Relaxed structures: amorphous Ge15Te45Se40

A learned potential made each cell by melting and quenching, and DFT then relaxed it at 0 K.

A cell of the glass, with its volume free (15 Ge, 40 Se and 45 Te atoms), relaxed in r2SCAN+rVV10:
100
Lattice="14.8995 0 0 0 14.8995 0 0 0 14.8995" pbc="T T T"
Te 14.266 13.246 0.047
Te 7.124 6.057 0.131
Te 13.028 6.975 0.208
Se 5.304 13.918 0.284
Ge 3.376 4.319 0.535
Te 0.978 9.4 0.644
Te 2.003 13.621 0.616
Ge 2.913 11.107 0.724
Te 9.36 14.074 0.849
Te 12.521 3.071 0.901
Se 1.373 3.172 1.141
Se 7.495 10.618 1.094
Se 10.425 4.455 1.54
Ge 7.005 14.618 1.814
Te 5.723 8.982 1.926
Se 7.191 2.096 1.954
Te 12.95 10.458 2.359
Se 4.571 5.013 2.451
Se 4.099 10.743 2.795
Se 0.739 6.545 2.863
Ge 0.603 4.198 3.141
Se 3.931 1.016 3.162
Ge 5.354 2.877 3.245
Te 10.391 10.471 3.355
Te 13.224 3.022 3.609
Se 11.822 6.701 3.749
Se 6.791 13.373 3.798
Te 1.56 13.016 3.918
Se 10.083 12.974 4.05
Se 0.422 0.394 4.192
Ge 14.007 7.303 4.431
Te 8.516 4.172 4.628
Te 14.481 9.848 4.563
Te 12.407 13.824 4.562
Ge 2.397 1.539 4.928
Se 1.981 3.86 5.017
Te 9.553 1.476 5.102
Se 6.157 3.795 5.367
Te 6.751 7.432 5.546
Te 7.137 0.299 5.631
Te 10.803 7.834 5.896
Te 7.18 10.114 5.889
Se 4.173 12.271 6.24
Se 14.522 6.355 6.555
Te 1.631 12.132 6.63
Se 3.493 1.044 6.921
Se 3.432 8.622 7.045
Se 12.08 14.196 7.071
Ge 4.999 10.36 7.337
Ge 12.29 6.324 7.426
Se 11.403 4.136 7.497
Se 3.638 4.851 7.729
Se 6.822 6.796 8.046
Te 10.106 10.007 7.97
Te 7.831 2.299 8.058
Se 0.272 3.222 8.093
Se 13.739 12.93 8.163
Ge 4.452 6.951 8.42
Te 13.19 10.37 8.517
Se 8.68 12.987 8.652
Te 6.173 13.304 8.885
Te 1.577 0.722 8.964
Ge 1.838 4.568 9.297
Te 12.741 3.053 9.433
Te 9.394 0.514 9.548
Te 5.466 2.405 9.595
Se 12.605 7.231 9.627
Te 0.885 10.762 9.648
Se 5.594 10.888 9.616
Te 1.195 7.008 10.021
Se 3.059 13.552 9.964
Se 3.635 7.415 10.641
Te 9.444 9.501 10.586
Te 10.313 6.841 10.729
Se 10.209 2.967 10.821
Te 14.281 0.419 11.02
Ge 6.014 0.266 11.06
Se 2.704 3.25 11.13
Te 6.525 5.018 11.225
Te 12.011 10.816 11.639
Se 3.944 14.387 11.971
Te 11.104 14.26 12.134
Te 14.759 12.089 12.219
Se 7.503 12.177 12.448
Se 0.002 4.142 12.53
Ge 4.218 4.564 12.461
Te 7.156 7.429 12.633
Se 7.403 1.151 12.788
Se 11.057 1.876 12.766
Te 0.895 9.52 12.799
Te 12.574 5.08 13.066
Ge 8.687 14.103 13.253
Te 0.034 1.689 13.391
Se 4.235 10.666 13.655
Se 3.249 6.188 13.933
Se 4.533 2.784 14.072
Te 9.006 4.156 14.317
Te 10.988 10.757 14.266
Ge 6.154 11.819 14.393
Te 10.548 8.089 14.826

A cell of the glass, with its volume free (15 Ge, 40 Se and 45 Te atoms), relaxed in r2SCAN+rVV10:
100
Lattice="14.9225 0 0 0 14.9225 0 0 0 14.9225" pbc="T T T"
Se 1.317 2.899 0.025
Te 6.608 10.098 0.166
Te 14.36 0.271 0.286
Se 2.287 6.505 0.302
Se 2.523 10.34 0.489
Te 10.402 7.082 0.57
Ge 6.449 0.805 0.808
Se 4.112 0.608 0.919
Te 0.276 7.974 0.952
Te 13.424 5.869 1.519
Te 11.242 12.844 1.518
Se 7.228 13.619 1.625
Ge 1.92 4.551 1.684
Te 4.524 9.281 1.734
Ge 5.533 4.218 1.771
Te 9.893 0.64 1.907
Te 1.125 11.885 2.041
Se 7.31 2.648 2.079
Te 11.443 9.57 2.084
Se 6.563 6.296 2.328
Te 11.341 2.883 2.525
Se 9.059 9.609 2.953
Se 3.657 3.848 3.167
Se 0.172 4.83 3.214
Se 13.239 13.611 3.208
Se 1.724 0.518 3.791
Te 3.962 12.072 3.826
Te 0.374 9.795 3.89
Ge 7.078 13.947 4.016
Se 9.677 5.892 4.276
Se 5.626 0.796 4.623
Ge 5.752 6.526 4.585
Se 3.417 7.005 4.615
Ge 9.078 8.136 4.808
Te 9.533 14.272 4.812
Te 12.834 1.604 4.883
Ge 3.609 14.436 4.86
Se 6.314 11.931 4.951
Te 12.434 12.243 5.217
Se 6.837 8.371 5.594
Se 6.195 4.544 5.82
Te 0.139 11.741 5.876
Ge 1.249 1.105 6.061
Se 9.115 2.574 6.055
Se 1.498 3.493 6.127
Ge 8.544 4.85 6.086
Se 3.297 8.701 6.29
Se 10.576 9.051 6.387
Te 13.055 5.773 6.466
Te 14.295 8.333 6.542
Se 14.112 0.322 6.855
Te 11.465 2.82 7.002
Se 2.987 14.818 7.142
Te 8.491 13.487 7.415
Ge 11.068 7.056 7.609
Te 3.218 3.769 8.01
Te 1.706 7.703 7.972
Se 9.056 5.897 8.17
Se 6.021 10.413 8.813
Te 10.632 14.501 8.754
Se 4.83 6.858 8.965
Se 9.615 10.529 9.433
Te 7.335 2.563 9.808
Te 1.122 3.71 9.802
Se 13.808 6.105 9.827
Te 12.007 8.105 9.821
Se 3.411 12.554 9.761
Se 0.228 14.634 9.844
Se 6.375 0.237 9.926
Se 14.853 10.745 10.165
Ge 5.504 8.7 10.341
Te 11.396 12.191 10.395
Te 7.559 11.685 10.523
Te 10.029 2.3 10.66
Te 4.883 4.976 10.689
Ge 1.223 12.693 10.709
Te 13.136 14.618 11.39
Te 7.752 7.967 11.495
Te 13.297 2.861 11.844
Te 9.656 4.845 11.832
Te 2.273 5.317 11.772
Ge 3.767 11.848 11.999
Se 3.585 1.536 12.12
Ge 5.597 0.233 12.185
Te 3.691 9.25 12.171
Te 14.015 5.593 12.34
Te 9.601 13.366 12.329
Te 14.921 9.433 12.357
Te 11.079 7.715 12.81
Se 1.802 12.744 13.012
Se 5.666 12.892 13.018
Te 12.453 10.101 13.405
Se 7.349 1.158 13.546
Te 6.82 7.535 13.993
Se 9.568 11.762 14.247
Ge 3.542 2.345 14.343
Se 4.88 4.341 14.407
Se 12.806 13.327 14.397
Te 9.707 4.394 14.542
Te 12.636 2.387 14.592

A cell of the glass, with its volume free (15 Ge, 40 Se and 45 Te atoms), relaxed in r2SCAN+rVV10:
100
Lattice="14.9256 0 0 0 14.9256 0 0 0 14.9256" pbc="T T T"
Te 6.962 6.039 0.001
Te 11.503 11.547 0.049
Te 11.39 14.861 0.053
Se 2.833 0.536 0.249
Te 13.349 3.726 0.217
Se 8.842 7.833 0.468
Se 4.172 8.777 0.726
Se 11.955 9.01 0.692
Se 0.744 6.87 0.845
Te 1.008 10.988 0.922
Se 6.243 1.865 1.242
Te 7.742 9.786 1.644
Ge 2.017 8.713 1.697
Ge 6.296 14.423 1.716
Ge 5.304 6.971 1.802
Te 14.509 1.294 2.082
Te 12.23 5.351 2.163
Te 8.82 13.838 2.189
Se 3.842 5.224 2.43
Ge 14.444 6.639 2.85
Ge 11.937 9.251 3.058
Te 1.586 12.115 3.367
Se 6.828 7.57 3.487
Te 12.208 1.161 3.653
Te 4.271 11.664 3.65
Te 1.686 1.965 3.817
Se 5.072 14.078 3.753
Se 10.354 7.608 3.87
Se 14.078 8.728 3.931
Se 11.521 11.422 3.921
Se 2.496 8.666 4.058
Te 7.071 4.171 4.327
Ge 2.797 6.318 4.285
Se 0.677 5.203 4.396
Te 8.954 0.768 4.523
Te 12.198 3.752 4.724
Te 6.199 1.782 5.328
Te 8.26 9.837 5.802
Te 13.41 11.703 5.82
Se 3.675 2.788 5.887
Se 9.273 13.646 6.03
Te 0.308 0.706 6.242
Se 13.034 6.481 6.17
Te 5.825 7.966 6.19
Te 10.856 8.188 6.314
Se 3.78 6.095 6.381
Te 8.001 5.34 6.684
Se 1.435 12.441 6.868
Ge 2.685 1.108 7.251
Te 4.187 13.878 7.347
Se 11.914 2.916 7.432
Te 11.3 14.242 7.538
Te 2.812 10.454 7.671
Se 0.459 4.265 7.85
Te 9.36 3.281 7.934
Ge 13.083 4.998 7.984
Se 8.087 11.096 7.993
Te 12.142 11.264 8.234
Te 6.474 0.314 8.38
Se 13.538 8.969 8.503
Se 5.32 8.428 8.828
Te 14.478 14.443 8.858
Te 1.46 7.337 9.085
Te 9.179 7.174 9.233
Ge 7.489 9.193 9.306
Se 2.709 1.716 9.558
Ge 0.72 2.949 9.814
Te 10.123 0.274 9.919
Se 12.256 5.596 10.108
Te 2.711 11.871 10.131
Se 13.737 1.607 10.18
Se 4.466 5.044 10.191
Te 6.371 13.31 10.375
Ge 12.667 7.979 10.455
Ge 2.369 5.803 10.984
Te 9.093 12.943 11.036
Se 10.727 9.251 11.162
Se 0.565 10.938 11.209
Ge 1.012 8.603 11.292
Se 7.639 9.863 11.612
Se 7.637 3.932 11.741
Te 8.079 6.463 11.8
Se 0.936 4.131 11.86
Ge 5.28 3.739 11.97
Se 5.233 1.339 12.233
Te 10.979 3.039 12.23
Te 5.323 8.819 12.192
Te 12.016 11.29 12.216
Se 14.002 7.875 12.418
Te 4.1 11.19 12.565
Se 2.586 7.463 12.747
Te 2.04 14.863 12.746
Se 13.019 0.691 13.084
Te 14.661 13.613 13.431
Se 11.621 5.071 13.61
Te 9.385 1.628 13.937
Se 4.26 4.278 14.069
Ge 4.61 1.921 14.466
Te 8.243 12.013 14.706
Se 5.772 13.058 14.779

A cell of the glass, with its volume free (15 Ge, 40 Se and 45 Te atoms), relaxed in r2SCAN+rVV10:
100
Lattice="15.0254 0 0 0 15.0254 0 0 0 15.0254" pbc="T T T"
Te 0.057 1.639 0.033
Se 12.87 10.686 0.027
Se 13.797 6.971 0.304
Te 2.507 11.996 0.281
Se 2.255 5.495 0.565
Te 12.279 14.56 0.649
Se 5.911 5.113 1.066
Te 5.258 0.135 1.234
Te 10.32 3.69 1.166
Te 7.038 9.113 1.341
Te 1.794 9.573 1.332
Te 9.832 13.634 1.573
Se 8.091 2.418 1.677
Ge 0.293 5.922 1.793
Te 0.567 12.94 2.212
Ge 3.861 5.125 2.266
Te 0.994 0.591 2.425
Se 13.997 4.055 2.51
Ge 6.461 6.899 2.593
Te 9.306 9.75 2.781
Te 9.282 0.763 3.202
Te 3.498 2.905 3.548
Se 11.832 6.888 3.721
Se 4.319 6.959 3.722
Se 0.647 6.92 3.929
Se 5.22 11.516 3.895
Te 6.58 13.66 3.944
Se 8.233 6.151 3.996
Ge 13.726 5.582 4.333
Te 7.223 3.932 4.733
Se 14.15 10.791 4.727
Se 11.79 10.652 4.915
Se 8.512 10.338 5.201
Te 11.199 3.497 5.45
Te 8.811 12.817 5.462
Te 13.816 14.778 5.479
Ge 11.755 8.332 5.607
Se 2.694 13.936 5.715
Te 3.161 4.42 5.846
Se 2.601 9.833 5.823
Ge 3.846 11.843 5.796
Te 11.457 0.926 6.396
Se 13.345 4.565 6.439
Se 1.784 2.444 6.769
Se 9.86 7.512 6.781
Se 6.171 4.446 6.987
Ge 14.276 10.316 7.06
Se 13.506 8.068 7.18
Se 5.496 1.11 7.499
Ge 3.99 14.313 7.672
Te 6.22 8.306 7.904
Se 4.992 12.168 7.865
Te 14.365 13.888 8.001
Se 0.889 5.783 8.155
Te 1.571 10.08 8.175
Se 12.828 11.837 8.258
Se 7.797 10.215 8.536
Te 8.188 4.926 8.705
Ge 1.475 3.619 8.818
Te 10.045 9 8.833
Te 8.955 1.257 8.924
Te 9.232 13.541 9.078
Se 2.792 0.003 9.611
Ge 4.443 1.751 9.585
Se 11.224 2.158 9.695
Te 12.179 5.51 9.798
Se 6.565 6.653 9.758
Se 14.803 2.317 9.88
Se 3.589 3.901 9.934
Ge 0.652 6.944 10.412
Se 3.071 7.493 10.398
Te 14.286 10.507 10.833
Se 0.858 12.542 10.907
Ge 13.889 4.093 11.236
Te 12.754 7.692 11.349
Te 6.265 1.255 11.389
Se 8.617 12.863 11.471
Se 13.069 14.965 11.64
Ge 10.637 2.802 11.948
Te 8.853 4.787 11.933
Se 0.738 5.154 12.125
Te 10.212 8.726 12.228
Te 4.851 13.408 12.317
Te 6.632 9.939 12.357
Se 0.682 9.287 12.675
Te 3.97 10.752 12.719
Se 10.513 12.394 12.775
Te 3.392 7.5 12.932
Te 14.884 13.687 12.954
Se 9.491 1.08 13.089
Te 6.392 3.368 13.074
Se 12.615 3.399 13.14
Ge 11.331 14.6 13.252
Te 2.144 0.615 13.518
Te 6.081 7.449 13.471
Te 6.71 13.797 14.361
Te 9.394 5.695 14.689
Te 4.126 2.267 14.891
Te 11.004 8.953 14.878
Ge 14.707 9.14 14.864

A cell of the glass, with its volume free (15 Ge, 40 Se and 45 Te atoms), relaxed in r2SCAN+rVV10:
100
Lattice="14.8855 0 0 0 14.8855 0 0 0 14.8855" pbc="T T T"
Se 14.829 11.469 0.124
Se 2.289 11.742 0.35
Te 2.65 8.28 0.424
Te 9.431 9.11 0.406
Se 11.526 11.966 0.393
Se 2.521 14.088 0.458
Te 12.596 4.546 0.865
Ge 12.365 14.117 1.034
Se 4.869 5.362 1.122
Te 0.265 5.855 1.167
Te 8.175 3.123 1.252
Te 7.35 5.752 1.375
Te 7.203 12.388 1.374
Se 10.279 0.188 1.703
Ge 9.729 12.738 1.783
Te 5.187 1.094 2.52
Te 4.498 8.247 2.517
Te 14.767 1.644 2.821
Te 2.866 14.521 2.984
Te 12.212 8.717 3.072
Se 4.62 10.733 3.135
Se 13.693 14.159 3.054
Te 1.495 4.607 3.236
Te 12.549 3.27 3.277
Te 6.957 14.143 3.534
Se 0.791 11.634 3.91
Se 9.8 11.655 3.914
Te 12.304 11.204 4.242
Te 9.043 3.129 4.548
Se 7.317 8.032 4.612
Ge 2.857 10.961 4.719
Se 6.656 3.904 4.776
Te 0.406 8.427 4.755
Te 11.452 6.785 4.916
Te 11.464 0.345 5.142
Te 0.232 5.804 5.475
Se 3.566 2.377 5.804
Ge 6.709 6.058 5.848
Ge 9.28 7.793 5.959
Se 2.586 9.036 6.082
Se 3.598 12.739 6.114
Se 14.565 2.283 6.26
Se 4.413 6.223 6.425
Te 1.085 13.434 6.458
Te 9.759 1.728 6.928
Se 10.251 9.729 6.93
Se 6.424 11.11 7.112
Se 5.77 0.164 7.323
Ge 1.758 2.081 7.345
Te 12.7 13.768 7.273
Ge 4.173 4.066 7.388
Te 11.327 4.206 7.507
Se 8.347 6.299 7.58
Ge 8.548 10.77 8.17
Ge 6.764 13.157 8.33
Se 12.967 6.344 8.386
Se 9.143 13.053 8.433
Se 1.768 0.024 8.535
Te 13.674 9.614 8.513
Te 13.611 2.996 8.746
Se 6.157 3.759 8.661
Se 2.254 3.959 8.771
Ge 5.941 1.491 9.312
Te 1.094 8.106 9.291
Te 2.689 10.922 9.281
Te 12.296 0.622 9.432
Te 4.771 9.089 9.568
Te 14.346 12.057 9.561
Te 11.088 7.259 9.869
Se 8.115 1.151 10.174
Se 8.356 9.694 10.312
Se 5.739 12.914 10.46
Te 10.109 4.747 10.619
Se 4.113 1.204 10.797
Se 3.51 7.294 10.852
Te 14.691 6.544 11.233
Te 0.43 2.085 11.548
Ge 7.312 11.496 11.526
Te 12.785 3.329 11.61
Se 12.818 12.141 11.664
Te 2.664 11.358 12.091
Se 1.535 13.655 12.09
Ge 8.163 0.075 12.324
Se 6.54 3.827 12.416
Se 9.127 12.804 12.379
Te 1.944 4.174 12.663
Ge 5.149 1.927 12.839
Se 0.143 8.536 12.905
Te 10.894 8.823 12.934
Se 9.951 1.467 13.04
Se 9.811 5.327 13.186
Ge 14.394 13.037 13.212
Te 5.822 10.494 13.423
Ge 8.576 3.344 13.595
Te 4.159 6.575 13.627
Se 6.336 0.119 13.822
Te 7.165 8.157 13.992
Se 13.566 0.218 14.125
Te 3.167 2.407 14.441
Te 13.081 7.841 14.388

A cell of the glass, with its volume free (15 Ge, 40 Se and 45 Te atoms), relaxed in r2SCAN+rVV10:
100
Lattice="14.9883 0 0 0 14.9883 0 0 0 14.9883" pbc="T T T"
Ge 2.614 4.424 0.058
Se 7.51 11.818 0.129
Se 4.894 5.063 0.221
Se 1.128 6.255 0.424
Te 1.247 9.957 0.44
Te 14.525 2.846 0.655
Te 3.142 7.917 0.693
Te 12.309 9.053 1.023
Te 14.327 12.882 1.032
Ge 9.68 11.567 1.117
Te 7.799 2.326 1.278
Se 1.994 2.503 1.328
Te 2.669 13.742 1.563
Se 5.403 9.568 1.769
Se 10.314 13.741 1.986
Se 9.361 5.598 2.454
Te 13.23 5.721 2.641
Te 7.308 7.208 2.574
Te 5.234 14.221 2.615
Te 10.202 9.533 2.716
Te 5.462 2.049 2.793
Te 5.219 5.344 2.83
Te 14.776 8.698 3.06
Te 12.455 13.18 3.172
Te 11.759 3.096 3.585
Te 4.271 10.389 3.846
Te 0.959 5.02 3.909
Te 0.597 11.351 3.872
Te 14.403 2.1 4.177
Te 2.143 7.568 4.271
Te 1.491 14.424 4.293
Te 8.157 11.833 4.567
Ge 10.27 5.575 4.652
Se 12.288 6.837 4.721
Se 2.89 3.412 4.95
Se 10.957 1.03 5.096
Te 4.033 14.252 5.309
Se 8.295 3.426 5.387
Se 7.531 14.181 5.377
Te 6.33 10.193 5.722
Se 14.032 11.126 5.901
Se 5.579 5.98 6.163
Se 9.223 6.987 6.34
Ge 9.938 2.332 6.744
Ge 3.882 4.39 6.799
Te 14.463 2.081 6.916
Se 11.083 13.395 6.881
Ge 6.921 4.259 7.141
Se 2.797 11.09 7.055
Ge 8.853 14.037 7.352
Se 11.508 3.954 7.52
Te 14.529 14.326 7.465
Ge 0.598 10.422 7.607
Se 5.261 2.687 7.732
Se 14.939 8.127 7.816
Se 11.777 9.857 8.138
Te 2.74 13.649 8.099
Ge 9.958 5.639 8.173
Se 2.308 5.203 8.364
Se 8.843 1.137 8.498
Se 4.985 8.252 8.633
Ge 10.628 11.878 8.648
Se 8.272 12.242 8.842
Te 5.373 14.228 8.882
Se 7.995 4.774 9.161
Se 0.133 11.598 9.611
Ge 3.602 6.659 9.76
Se 10.996 6.945 9.836
Te 14.423 0.457 9.994
Te 2.074 1.393 10.036
Se 14.414 5.214 10.04
Te 4.629 10.398 10.012
Ge 13.045 10.522 10.045
Ge 0.009 7.54 10.13
Se 11.649 12.312 10.77
Se 11.391 3.025 10.96
Ge 12.24 5.24 10.979
Se 5.204 5.665 11.22
Se 2.077 7.796 11.223
Te 7.977 8.649 11.432
Te 5.155 13.472 11.512
Se 13.484 8.762 11.58
Te 4.358 3.335 11.832
Te 2.932 0.078 12.349
Se 8.529 4.547 12.502
Te 5.529 9.536 12.461
Se 2.097 4.034 12.747
Te 8.618 12.388 12.893
Ge 10.695 3.801 13.132
Se 12.224 5.646 13.31
Te 2.385 11.322 13.286
Te 14.76 1.301 13.374
Te 9.561 0.067 13.611
Te 9.203 8.136 13.781
Te 13.143 14.091 13.841
Te 6.96 0.97 13.992
Te 11.132 10.986 14.017
Se 8.06 5.859 14.379
Se 4.134 12.815 14.411
Se 10.775 2.394 14.941
